Relaxed structures: Sr0.5Pb0.5SnO3/SrSnO3 on Sr0.5Pb0.5SnO3(001)

Each layer is strained to the substrate's lattice, and an alloy is one ordered cell. In a superlattice, the layers' middles were held while the interfaces relaxed.

Bulk SrSnO3, strained in its (001) plane, started from a⁻a⁻c⁻ tilts (SrSnO3), relaxed in r2SCAN:
{"group": "C2/c", "cell": {"a": 9.889, "b": 5.741, "c": 5.741, "beta": 125.48}, "sites": [["O", "4e", 0, 0.1771, 0.75], ["O", "8f", 0.2099, 0.4998, 0.7098], ["Sn", "4c", 0.25, 0.25, 0], ["Sr", "4e", 0, 0.2578, 0.25]]}
